Relaxed structures from a DFT study of F on C's site next to a vacancy of Si in SiC (P63mc)

They can include metastable forms and reference structures, such as a clean host or a free molecule. Learned potentials proposed many of the starting structures, and made any amorphous part.

A periodic cell (C79FSi79, net moment 1 μB), relaxed in HSE06:
159
Lattice="-6.1558 10.6622 0 7.6948 -2.6655 -10.0772 -12.3116 -5.3311 0" pbc="T T T"
Si -1.543 -2.671 -10.07
Si 1.539 -2.658 -10.069
Si 4.622 -2.644 -10.07
Si -9.224 -0.002 -10.075
Si 0.003 -0.007 -10.071
Si 3.079 -0.003 -10.075
Si -7.689 2.642 -10.065
Si -10.772 2.664 -10.074
Si 1.561 2.657 -10.069
Si 4.619 2.657 -10.076
Si 0.016 5.338 -10.058
Si 0.002 -5.353 -10.048
Si -1.39 2.582 -9.991
Si -3.063 5.484 -9.993
C -6.155 -5.33 -8.19
C -3.073 -5.332 -8.186
C -7.699 -2.666 -8.186
C -4.615 -2.661 -8.187
C -1.534 -2.662 -8.182
C 1.538 -2.669 -8.186
C 4.617 -2.665 -8.185
C -9.233 -0.001 -8.187
C -6.154 0.006 -8.19
C -3.08 0.007 -8.187
C -0.004 0.002 -8.186
C 3.075 -0.001 -8.186
C -10.772 2.663 -8.186
C -7.693 2.662 -8.182
C -1.545 2.675 -8.178
C 1.538 2.665 -8.183
C -6.152 5.335 -8.172
C -3.072 5.326 -8.175
C 0.004 5.333 -8.179
C -4.616 2.687 -8.066
Si -4.613 -6.221 -7.568
Si -3.076 -3.55 -7.57
Si -6.155 -3.547 -7.571
Si -7.681 -0.878 -7.565
Si -4.621 -0.872 -7.57
Si -1.556 -0.882 -7.559
Si 1.536 -0.889 -7.554
Si 4.617 -0.884 -7.561
Si -9.222 1.777 -7.557
Si -6.11 1.802 -7.579
Si -3.139 1.796 -7.571
Si 3.082 1.778 -7.553
Si -7.687 4.433 -7.563
Si -4.629 4.394 -7.552
Si -0.005 -3.559 -7.549
Si 0.008 1.771 -7.539
Si -1.529 4.449 -7.537
Si 1.548 4.445 -7.549
Si -3.079 7.119 -7.541
Si 0.006 7.113 -7.549
C -7.7 -6.221 -5.666
C -9.234 -3.555 -5.661
C -6.156 -3.552 -5.671
C -3.076 -3.553 -5.666
C -10.774 -0.889 -5.657
C -7.697 -0.889 -5.666
C -4.616 -0.878 -5.66
C -1.539 -0.889 -5.659
C 1.535 -0.89 -5.664
C -12.313 1.778 -5.66
C -9.235 1.775 -5.664
C 0.002 1.778 -5.655
C -10.772 4.442 -5.669
C -7.686 4.438 -5.658
C -1.54 4.444 -5.653
C -6.158 7.112 -5.655
C -3.079 7.11 -5.66
C -6.171 1.768 -5.649
C -3.059 1.77 -5.649
C -4.615 4.472 -5.639
Si -6.165 -5.336 -5.075
Si -4.617 -2.649 -5.087
Si -4.618 2.668 -5.071
Si -9.222 5.324 -5.084
Si -10.77 -2.664 -5.031
Si -7.698 -2.658 -5.047
Si -1.535 -2.66 -5.042
Si -12.312 0.002 -5.027
Si -9.232 0 -5.036
Si -6.164 0.008 -5.04
Si -3.072 0.01 -5.038
Si -0.002 -0.002 -5.036
Si 3.072 -0.001 -5.04
Si -10.768 2.659 -5.039
Si -7.692 2.653 -5.037
Si -1.543 2.661 -5.029
Si -6.147 5.335 -5.032
Si -3.084 5.334 -5.024
Si -4.618 7.997 -5.033
Si -1.541 7.994 -5.032
C -9.236 -5.338 -3.162
C -7.692 -2.665 -3.161
C -13.859 2.668 -3.164
C -10.765 2.667 -3.164
C -4.617 2.665 -3.156
C -10.769 -2.667 -3.143
C -4.614 -2.661 -3.147
C -12.31 0.005 -3.141
C -9.234 -0.002 -3.147
C -6.155 -0.008 -3.141
C -3.079 -0.005 -3.142
C 0 -0.001 -3.147
C -7.699 2.668 -3.141
C -1.535 2.668 -3.14
C -12.321 5.32 -3.146
C -9.229 5.33 -3.146
C -6.163 5.332 -3.139
C -3.074 5.333 -3.139
C -7.696 7.997 -3.143
C -4.619 7.995 -3.147
Si -10.787 6.21 -2.855
Si -10.767 -4.446 -2.511
Si -7.71 -4.441 -2.52
Si -12.308 -1.772 -2.51
Si -9.23 -1.778 -2.511
Si -6.172 -1.779 -2.525
Si -3.064 -1.769 -2.52
Si -13.849 0.899 -2.499
Si -10.772 0.895 -2.503
Si -7.699 0.885 -2.52
Si -4.618 0.893 -2.522
Si -1.536 0.892 -2.517
Si -12.314 3.514 -2.465
Si -9.246 3.538 -2.524
Si -6.153 3.549 -2.521
Si -15.383 3.551 -2.514
Si -3.081 3.554 -2.518
Si -7.684 6.227 -2.519
Si -4.613 6.218 -2.515
Si -6.149 8.887 -2.515
C -12.32 3.42 -0.69
C -14.011 6.302 -0.691
C -10.783 -4.452 -0.619
C -12.305 -1.777 -0.618
C -9.221 -1.776 -0.616
C -6.14 -1.81 -0.624
C -13.871 0.871 -0.612
C -10.75 0.881 -0.613
C -7.695 0.884 -0.622
C -4.62 0.883 -0.622
C -1.539 0.887 -0.622
C -15.395 3.543 -0.625
C -3.085 3.543 -0.621
C -9.254 3.574 -0.627
C -6.159 3.551 -0.621
C -7.699 6.223 -0.619
C -4.621 6.216 -0.621
C -9.229 8.882 -0.619
C -6.158 8.881 -0.621
F -10.533 6.387 -0.536
Si -13.847 -2.661 -0.003
Si -10.765 -2.672 -0.001
Si -12.311 0.013 -0.005
Si -13.812 2.688 -0.015
Si -10.84 2.689 -0.006

A periodic cell (C79FSi79, charge +1, net moment 2 μB), relaxed in HSE06:
159
Lattice="-6.1558 10.6622 0 7.6948 -2.6655 -10.0772 -12.3116 -5.3311 0" pbc="T T T"
Si -4.633 -2.664 -10.068
Si -1.524 -2.672 -10.062
Si 1.545 -2.672 -10.075
Si 0.015 -0.009 -10.061
Si -1.547 2.68 -10.067
C -6.162 -5.323 -8.198
C -3.072 -5.325 -8.194
C -7.699 -2.666 -8.191
C -4.614 -2.663 -8.188
C -1.537 -2.665 -8.183
C 1.537 -2.665 -8.19
C 4.608 -2.661 -8.197
C -9.234 -0.009 -8.195
C -6.164 -0.004 -8.184
C -3.068 -0.005 -8.185
C 0.002 -0.001 -8.183
C 3.076 0 -8.191
C -10.774 2.666 -8.169
C -7.687 2.668 -8.195
C -4.616 2.675 -8.184
C -1.539 2.663 -8.186
C 1.538 2.664 -8.19
C -6.155 5.333 -8.188
C -3.078 5.332 -8.189
C -0.004 5.323 -8.195
Si -4.62 -6.184 -7.603
Si 0.003 -3.555 -7.554
Si -6.16 -3.545 -7.559
Si -3.077 -3.548 -7.555
Si -7.691 -0.894 -7.558
Si -4.619 -0.883 -7.559
Si 1.542 -0.89 -7.553
Si 4.612 -0.884 -7.559
Si -9.203 1.76 -7.606
Si -6.146 1.773 -7.565
Si -3.083 1.777 -7.561
Si 0 1.776 -7.555
Si 3.078 1.776 -7.557
Si -7.688 4.445 -7.565
Si -4.615 4.444 -7.555
Si -1.546 4.44 -7.557
Si 1.538 4.437 -7.565
Si -3.085 7.106 -7.558
Si -0.033 7.093 -7.603
Si -1.536 -0.889 -7.549
C -7.698 -6.216 -5.672
C -9.235 -3.554 -5.663
C -6.156 -3.554 -5.673
C -3.08 -3.561 -5.659
C -10.773 -0.89 -5.666
C -7.698 -0.889 -5.66
C -4.616 -0.89 -5.663
C -1.539 -0.892 -5.658
C 1.538 -0.888 -5.662
C -12.329 1.771 -5.675
C -9.217 1.768 -5.674
C -6.157 1.776 -5.663
C -3.077 1.777 -5.664
C -0.001 1.776 -5.661
C -7.692 4.443 -5.667
C -4.613 4.446 -5.659
C -1.535 4.448 -5.66
C -10.775 4.461 -5.675
C -6.155 7.109 -5.661
C -3.077 7.111 -5.672
Si -10.778 2.669 -5.492
Si -6.181 -5.334 -5.017
Si -7.694 -2.671 -5.036
Si -4.622 -2.669 -5.034
Si -1.538 -2.668 -5.038
Si -9.236 -0.02 -5.047
Si -6.154 -0.003 -5.041
Si -3.077 0 -5.039
Si 0 -0.003 -5.037
Si 3.075 0.001 -5.034
Si -13.861 2.691 -5.017
Si -7.677 2.677 -5.049
Si -4.613 2.668 -5.043
Si -1.539 2.666 -5.041
Si 1.539 2.658 -5.04
Si -9.221 5.33 -5.047
Si -6.147 5.336 -5.04
Si -3.076 5.341 -5.033
Si 0.006 5.322 -5.047
Si -4.614 7.999 -5.033
C -12.295 0.038 -3.156
C -9.228 0.008 -3.153
C -6.153 -0.005 -3.151
C -13.96 2.614 -3.19
C -7.692 2.656 -3.153
C -4.614 2.66 -3.153
C -1.536 2.676 -3.151
C -9.254 5.297 -3.156
C -12.319 5.45 -3.19
C -9.242 -5.325 -3.149
C -10.775 -2.661 -3.149
C -7.701 -2.66 -3.149
C -4.609 -2.668 -3.147
C -3.075 0.004 -3.149
C -0.005 0 -3.148
C -6.155 5.329 -3.15
C -3.072 5.326 -3.146
C -7.705 7.989 -3.149
C -4.629 8.002 -3.146
F -10.51 2.519 -3.007
Si -7.693 -4.462 -2.516
Si -10.775 -4.447 -2.52
Si -12.311 -1.78 -2.516
Si -9.227 -1.797 -2.516
Si -6.154 -1.788 -2.519
Si -3.082 -1.776 -2.519
Si -13.85 0.922 -2.506
Si -7.676 0.877 -2.507
Si -4.614 0.885 -2.52
Si -1.537 0.891 -2.52
Si -15.378 3.562 -2.517
Si -6.131 3.558 -2.515
Si -3.078 3.558 -2.519
Si -10.798 6.202 -2.507
Si -7.687 6.22 -2.515
Si -4.609 6.227 -2.522
Si -6.161 8.883 -2.52
Si -10.755 0.735 -2.445
Si -9.089 3.615 -2.446
C -10.775 -4.44 -0.621
C -12.311 -1.771 -0.626
C -9.232 -1.774 -0.624
C -6.155 -1.778 -0.624
C -13.853 0.887 -0.62
C -10.766 0.888 -0.62
C -7.692 0.887 -0.62
C -4.619 0.889 -0.627
C -1.539 0.891 -0.623
C -9.227 3.55 -0.62
C -15.397 3.557 -0.624
C -6.155 3.552 -0.624
C -3.081 3.554 -0.626
C -13.854 6.225 -0.624
C -10.77 6.222 -0.62
C -7.697 6.215 -0.625
C -4.619 6.218 -0.627
C -9.235 8.887 -0.625
C -6.16 8.886 -0.621
C -12.314 3.556 -0.487
Si -10.771 -2.663 -0.008
Si -7.691 -2.67 -0.001
Si -3.082 0.001 -0.01
Si -0.001 0.001 -0.011
Si -13.85 2.673 -0.019
Si -10.789 2.676 -0.002
Si -4.614 2.664 0
Si -1.544 2.67 -0.01
Si -15.383 5.33 -0.012
Si -12.316 5.327 -0.018
Si -6.154 5.331 0
Si -3.08 5.332 -0.003
Si -10.773 7.996 -0.001
Si -7.699 7.996 -0.01
Si -4.615 7.995 -0.013

A periodic cell (C79FSi79, charge -3), relaxed in HSE06:
159
Lattice="-6.1558 10.6622 0 7.6948 -2.6655 -10.0772 -12.3116 -5.3311 0" pbc="T T T"
Si 1.554 -2.669 -10.067
Si -2.959 5.511 -9.956
C -4.56 2.695 -8.308
C -6.153 -5.322 -8.186
C -3.072 -5.325 -8.191
C -7.685 -2.663 -8.183
C -4.614 -2.67 -8.184
C -1.535 -2.663 -8.182
C 1.544 -2.655 -8.178
C 4.624 -2.645 -8.185
C -9.227 0.003 -8.189
C -6.142 0.001 -8.198
C -3.079 -0.002 -8.194
C -0.002 0.01 -8.19
C 3.073 0.011 -8.192
C -10.763 2.679 -8.186
C -7.681 2.671 -8.2
C 1.546 2.673 -8.184
C -6.149 5.331 -8.189
C 0.01 5.345 -8.182
C -3.059 5.395 -8.123
C -1.524 2.681 -7.975
Si -4.611 -6.213 -7.556
Si -6.151 -3.547 -7.552
Si 0.002 -3.549 -7.556
Si -7.688 -0.88 -7.563
Si -4.599 -0.887 -7.558
Si -1.538 -0.867 -7.566
Si 1.52 -0.869 -7.564
Si 4.609 -0.877 -7.567
Si -9.223 1.778 -7.564
Si -6.108 1.797 -7.614
Si -3.022 1.805 -7.6
Si -0.031 1.808 -7.569
Si 3.068 1.792 -7.563
Si -7.691 4.446 -7.555
Si -4.59 4.444 -7.586
Si 1.534 4.44 -7.561
Si 0.005 7.106 -7.562
Si -3.073 -3.55 -7.548
Si -1.517 4.41 -7.546
Si -3.075 7.145 -7.517
C -7.718 -6.228 -5.686
C -9.228 -3.553 -5.66
C -6.159 -3.562 -5.658
C -3.083 -3.563 -5.651
C -10.773 -0.887 -5.656
C -7.694 -0.887 -5.664
C -1.544 -0.885 -5.664
C 1.528 -0.893 -5.663
C -12.316 1.783 -5.668
C -9.232 1.776 -5.671
C -6.146 1.778 -5.698
C -3.113 1.758 -5.66
C -10.778 4.442 -5.669
C -7.708 4.444 -5.659
C -4.615 4.433 -5.681
C -6.163 7.106 -5.661
C -4.622 -0.914 -5.647
C 0.031 1.761 -5.638
C -1.538 4.481 -5.631
C -3.091 7.121 -5.639
Si -6.179 -5.35 -5.069
Si -1.543 2.663 -5.106
Si -7.693 -2.665 -5.039
Si -4.619 -2.696 -4.998
Si -1.549 -2.659 -5.028
Si -12.317 0.006 -5.029
Si -9.236 0.002 -5.036
Si -6.15 0 -5.043
Si -3.088 0.002 -5.036
Si -0.004 0.005 -5.031
Si 3.062 -0.004 -5.05
Si -10.776 2.663 -5.043
Si -7.687 2.663 -5.045
Si -4.615 2.656 -5.041
Si 1.537 2.661 -5.033
Si -9.253 5.329 -4.989
Si -6.158 5.321 -5.038
Si -3.08 5.331 -5.032
Si -4.633 7.999 -5.025
Si -1.548 7.993 -5.042
C -9.265 -5.344 -3.162
C -13.88 2.639 -3.16
C -10.787 2.652 -3.177
C -7.689 2.656 -3.172
C -1.546 2.661 -3.172
C -12.394 5.272 -3.225
C -6.174 5.318 -3.17
C -7.718 7.999 -3.157
C -10.769 -2.663 -3.14
C -7.696 -2.668 -3.148
C -4.634 -2.73 -3.084
C -12.31 -0.003 -3.142
C -9.232 0.001 -3.146
C -6.156 -0.012 -3.145
C -3.09 -0.013 -3.144
C -0.013 -0.009 -3.14
C -4.627 2.663 -3.148
C -9.279 5.315 -3.1
C -3.101 5.324 -3.144
C -4.641 7.988 -3.138
Si -7.728 -4.459 -2.55
Si -12.333 3.508 -2.553
Si -10.789 -4.444 -2.52
Si -12.321 -1.782 -2.526
Si -9.231 -1.773 -2.513
Si -6.144 -1.796 -2.501
Si -3.085 -1.793 -2.498
Si -13.865 0.868 -2.52
Si -10.773 0.892 -2.502
Si -7.693 0.897 -2.504
Si -4.62 0.888 -2.518
Si -1.547 0.891 -2.526
Si -15.408 3.54 -2.52
Si -9.242 3.53 -2.463
Si -3.084 3.546 -2.526
Si -6.173 3.558 -2.517
Si -7.709 6.22 -2.452
Si -4.65 6.206 -2.496
Si -6.181 8.872 -2.493
Si -10.905 6.083 -2.439
C -9.246 3.37 -0.692
C -12.32 3.497 -0.668
C -13.865 6.213 -0.662
C -7.495 6.35 -0.701
C -10.76 -4.426 -0.625
C -12.308 -1.785 -0.626
C -9.209 -1.776 -0.619
C -6.102 -1.819 -0.599
C -10.787 0.85 -0.614
C -13.84 0.87 -0.625
C -7.659 0.862 -0.613
C -4.609 0.899 -0.62
C -1.519 0.92 -0.625
C -15.385 3.549 -0.626
C -6.161 3.563 -0.628
C -3.075 3.551 -0.624
C -4.577 6.209 -0.608
C -6.129 8.938 -0.607
C -9.174 8.974 -0.612
Si -12.254 5.31 -0.211
F -10.179 6.66 -0.15
Si -12.294 -5.308 0.001
Si -13.845 -2.653 -0.002
Si -10.757 -2.657 -0.005
Si -7.675 -2.686 0
Si -15.378 -0.002 -0.001
Si -12.304 -0.013 -0.001
Si -9.221 0.01 -0.001
Si -3.048 0.052 0
Si -13.843 2.651 -0.014
Si -10.73 2.666 -0.025
Si -7.739 2.7 -0.017
Si -4.637 2.684 -0.008
Si -15.383 5.329 -0.013
Si -6.194 5.364 -0.016
Si -7.655 7.975 -0.009
Si -4.62 7.99 -0.007

A periodic cell (C79FSi79, charge -2, net moment 1 μB), relaxed in HSE06:
159
Lattice="-6.1558 10.6622 0 7.6948 -2.6655 -10.0772 -12.3116 -5.3311 0" pbc="T T T"
Si -0.012 -5.327 -10.065
Si -7.696 -2.655 -10.075
Si -4.614 -2.668 -10.068
Si -1.53 -2.67 -10.065
Si 1.55 -2.669 -10.076
Si -9.235 0.02 -10.059
Si -6.163 0.008 -10.072
Si -3.079 0 -10.075
Si 0.005 0.001 -10.076
Si -7.736 2.676 -10.064
Si -4.634 2.672 -10.072
Si -1.54 2.671 -10.076
Si 1.543 2.666 -10.076
Si 0.004 5.344 -10.062
Si -3.065 -5.301 -10.035
F -10.838 3.295 -8.781
C -6.324 -5.216 -8.283
C -2.979 -5.237 -8.253
C -7.693 -2.658 -8.187
C -4.611 -2.65 -8.19
C 1.579 -2.677 -8.188
C 4.759 -2.694 -8.182
C -1.514 -2.636 -8.181
C -9.241 -0.033 -8.179
C -6.173 0.009 -8.185
C -3.082 0.004 -8.187
C 0.008 0 -8.188
C 3.09 -0.027 -8.19
C 1.546 2.635 -8.189
C -7.837 2.656 -8.176
C -4.655 2.668 -8.183
C -1.55 2.657 -8.186
C -6.147 5.317 -8.18
C -3.06 5.327 -8.187
C 0.012 5.288 -8.181
Si -6.13 -3.552 -7.553
Si -3.07 -3.592 -7.58
Si 0.007 -3.564 -7.564
Si -7.702 -0.891 -7.553
Si -4.625 -0.886 -7.564
Si -1.534 -0.886 -7.564
Si 1.549 -0.898 -7.565
Si -6.235 1.791 -7.56
Si -3.103 1.776 -7.564
Si -0.001 1.768 -7.565
Si 3.097 1.755 -7.563
Si -4.622 4.45 -7.56
Si -1.532 4.435 -7.558
Si 1.545 4.403 -7.561
Si -7.785 4.469 -7.574
Si -3.007 7.105 -7.561
Si 4.667 -0.915 -7.549
Si -9.418 1.711 -7.456
Si 0.195 7.03 -7.456
C -7.687 -6.232 -5.663
C -9.227 -3.564 -5.67
C -6.15 -3.565 -5.663
C -3.077 -3.558 -5.668
C -10.771 -0.894 -5.665
C -7.699 -0.897 -5.657
C -4.627 -0.891 -5.67
C -1.541 -0.888 -5.668
C 1.542 -0.891 -5.67
C -6.173 1.779 -5.664
C -3.086 1.777 -5.671
C 0 1.776 -5.672
C -7.706 4.441 -5.664
C -4.618 4.445 -5.662
C -1.537 4.443 -5.666
C -6.152 7.107 -5.664
C -3.067 7.11 -5.664
C -12.311 1.754 -5.594
C -9.239 1.76 -5.593
C -10.789 4.41 -5.548
Si -6.108 -5.371 -5.054
Si -9.215 -5.343 -5.054
Si -4.612 -2.681 -5.052
Si -1.549 -2.677 -5.051
Si -3.09 -0.007 -5.061
Si 0 -0.004 -5.057
Si -4.629 2.666 -5.051
Si -1.543 2.67 -5.06
Si 1.546 2.664 -5.054
Si -9.292 5.296 -5.076
Si -7.681 -2.681 -5.043
Si -12.308 -0.009 -5.018
Si -9.234 -0.005 -5.018
Si -6.163 0 -5.043
Si -13.839 2.664 -5.029
Si -10.778 2.707 -5.005
Si -7.71 2.676 -5.036
Si -6.175 5.325 -5.049
Si -3.078 5.334 -5.046
Si -4.615 7.994 -5.048
C -9.226 -5.334 -3.17
C -10.765 -2.652 -3.177
C -7.692 -2.67 -3.155
C -4.616 -2.666 -3.152
C -3.092 -0.006 -3.18
C 0 0.012 -3.168
C -4.622 2.665 -3.159
C -1.544 2.683 -3.181
C -6.155 5.335 -3.15
C -3.079 5.343 -3.157
C -4.618 8.004 -3.15
C -12.31 -0.006 -3.137
C -9.233 -0.002 -3.139
C -6.158 0 -3.149
C -10.773 2.649 -3.099
C -13.852 2.671 -3.137
C -7.695 2.671 -3.14
C -12.329 5.341 -3.129
C -9.223 5.341 -3.139
C -7.689 8.002 -3.149
Si -10.746 -4.421 -2.569
Si -1.568 0.907 -2.588
Si -7.696 -4.443 -2.508
Si -12.306 -1.777 -2.522
Si -9.221 -1.772 -2.521
Si -6.155 -1.782 -2.52
Si -3.079 -1.78 -2.527
Si -13.847 0.893 -2.514
Si -10.769 0.887 -2.497
Si -7.696 0.893 -2.515
Si -4.617 0.886 -2.523
Si -15.388 3.561 -2.516
Si -12.306 3.563 -2.509
Si -9.24 3.563 -2.513
Si -6.159 3.557 -2.519
Si -3.086 3.565 -2.538
Si -10.775 6.211 -2.523
Si -7.699 6.219 -2.517
Si -4.621 6.226 -2.52
Si -6.157 8.896 -2.528
C -10.743 -4.4 -0.708
C -9.217 -1.762 -0.654
C -1.581 0.927 -0.731
C -3.091 3.575 -0.654
C -12.307 -1.769 -0.642
C -6.153 -1.781 -0.624
C -13.851 0.896 -0.622
C -10.768 0.884 -0.606
C -7.684 0.893 -0.62
C -4.601 0.882 -0.621
C -15.398 3.564 -0.622
C -12.317 3.559 -0.61
C -9.229 3.559 -0.613
C -6.149 3.555 -0.624
C -13.873 6.22 -0.606
C -10.778 6.221 -0.618
C -7.685 6.232 -0.615
C -4.623 6.239 -0.623
C -9.227 8.886 -0.628
C -6.157 8.942 -0.6
Si -0.004 0.123 -0.242
Si -3.044 0 -0.001
Si -4.605 2.664 -0.001
Si -1.536 2.688 -0.034
Si -10.77 7.997 0.001

A periodic cell (C79FSi79, charge +2, net moment 1 μB), relaxed in HSE06:
159
Lattice="-6.1558 10.6622 0 7.6948 -2.6655 -10.0772 -12.3116 -5.3311 0" pbc="T T T"
Si 0.005 -5.329 -10.076
Si -4.629 -2.667 -10.066
Si -1.52 -2.674 -10.061
Si -3.065 -0.002 -10.063
Si 0.022 -0.011 -10.06
Si -4.617 2.691 -10.074
Si -1.539 2.679 -10.062
C -6.161 -5.323 -8.199
C -3.071 -5.325 -8.195
C -7.697 -2.666 -8.193
C -4.613 -2.663 -8.188
C -1.537 -2.665 -8.183
C 1.537 -2.665 -8.192
C 4.608 -2.662 -8.2
C -9.232 -0.01 -8.197
C -6.159 -0.003 -8.182
C -3.066 -0.005 -8.179
C 0.003 -0.001 -8.184
C 3.077 0.001 -8.193
C -10.772 2.665 -8.168
C -7.685 2.668 -8.194
C -4.614 2.675 -8.177
C -1.537 2.663 -8.184
C 1.539 2.664 -8.19
C -6.154 5.333 -8.188
C -3.077 5.33 -8.191
C -0.002 5.321 -8.196
Si -4.617 -6.184 -7.609
Si 0.003 -3.555 -7.555
Si -6.159 -3.546 -7.565
Si -3.075 -3.549 -7.556
Si -7.693 -0.896 -7.558
Si -4.616 -0.887 -7.556
Si 1.543 -0.89 -7.555
Si 4.611 -0.884 -7.571
Si -9.2 1.757 -7.608
Si -6.147 1.776 -7.56
Si -3.078 1.778 -7.555
Si 0.003 1.776 -7.554
Si 3.078 1.775 -7.56
Si -7.687 4.445 -7.565
Si -4.615 4.448 -7.552
Si -1.544 4.44 -7.558
Si 1.539 4.436 -7.567
Si -3.087 7.105 -7.567
Si -0.032 7.091 -7.611
Si -1.53 -0.891 -7.546
C -7.7 -6.217 -5.678
C -9.234 -3.554 -5.665
C -6.156 -3.551 -5.673
C -3.08 -3.562 -5.66
C -10.772 -0.89 -5.668
C -7.696 -0.889 -5.662
C -4.615 -0.891 -5.662
C -1.538 -0.893 -5.657
C 1.539 -0.889 -5.663
C -12.328 1.769 -5.679
C -9.215 1.766 -5.676
C -6.156 1.775 -5.663
C -3.076 1.777 -5.662
C 0 1.776 -5.662
C -7.692 4.441 -5.667
C -4.614 4.444 -5.659
C -1.534 4.447 -5.66
C -10.774 4.459 -5.677
C -6.157 7.107 -5.663
C -3.084 7.105 -5.679
Si -10.774 2.665 -5.512
Si -6.179 -5.334 -5.056
Si -7.676 2.676 -5.05
Si 0.007 5.319 -5.052
Si -1.556 8.014 -5.062
Si -7.697 -2.669 -5.041
Si -4.618 -2.668 -5.038
Si -1.538 -2.668 -5.039
Si -9.236 -0.02 -5.05
Si -6.152 -0.003 -5.041
Si -3.076 -0.001 -5.038
Si 0 -0.002 -5.038
Si 3.071 0.003 -5.04
Si -4.612 2.666 -5.043
Si -1.537 2.665 -5.042
Si 1.538 2.658 -5.042
Si -9.218 5.33 -5.05
Si -6.147 5.335 -5.041
Si -3.076 5.335 -5.039
Si -4.619 7.998 -5.04
C -9.244 -5.324 -3.151
C -10.774 -2.661 -3.15
C -7.698 -2.658 -3.152
C -12.291 0.04 -3.158
C -9.225 0.007 -3.155
C -6.152 -0.005 -3.151
C -3.075 0.002 -3.15
C -14.019 2.583 -3.229
C -7.691 2.654 -3.155
C -4.613 2.66 -3.154
C -1.535 2.676 -3.152
C -9.254 5.293 -3.156
C -6.155 5.327 -3.151
C -3.076 5.326 -3.151
C -12.321 5.501 -3.211
C -7.705 7.986 -3.15
C -4.633 7.998 -3.151
C -4.612 -2.667 -3.15
C -0.005 -0.001 -3.149
F -10.529 2.525 -2.99
Si -10.782 -4.443 -2.519
Si -7.72 -4.442 -2.507
Si -12.309 -1.783 -2.516
Si -9.229 -1.794 -2.515
Si -6.153 -1.783 -2.517
Si -3.078 -1.774 -2.519
Si -13.852 0.892 -2.505
Si -7.674 0.876 -2.507
Si -4.612 0.885 -2.52
Si -1.537 0.891 -2.521
Si -15.409 3.573 -2.514
Si -6.129 3.557 -2.516
Si -3.078 3.553 -2.52
Si -10.771 6.217 -2.498
Si -7.683 6.22 -2.514
Si -4.613 6.223 -2.521
Si -6.166 8.884 -2.52
Si -10.749 0.732 -2.446
Si -9.079 3.612 -2.444
C -10.774 -4.44 -0.621
C -12.31 -1.77 -0.627
C -9.231 -1.774 -0.625
C -6.154 -1.778 -0.625
C -13.85 0.888 -0.623
C -10.765 0.888 -0.621
C -7.691 0.886 -0.621
C -4.617 0.889 -0.628
C -1.537 0.891 -0.623
C -15.395 3.558 -0.627
C -9.223 3.55 -0.619
C -6.153 3.552 -0.626
C -3.079 3.555 -0.628
C -13.854 6.226 -0.623
C -10.766 6.222 -0.619
C -7.696 6.215 -0.626
C -4.618 6.218 -0.628
C -9.233 8.886 -0.627
C -6.159 8.885 -0.622
C -12.306 3.563 -0.423
Si -10.77 -2.662 -0.008
Si -6.148 -0.004 0.001
Si -3.081 0.002 -0.013
Si -0.001 0.001 -0.012
Si -13.869 2.661 -0.004
Si -4.613 2.663 -0.002
Si -1.543 2.669 -0.013
Si -15.386 5.333 -0.007
Si -6.153 5.33 0
Si -3.082 5.329 -0.003
Si -10.77 8.002 0
Si -7.698 7.995 -0.011
Si -4.619 7.992 -0.012
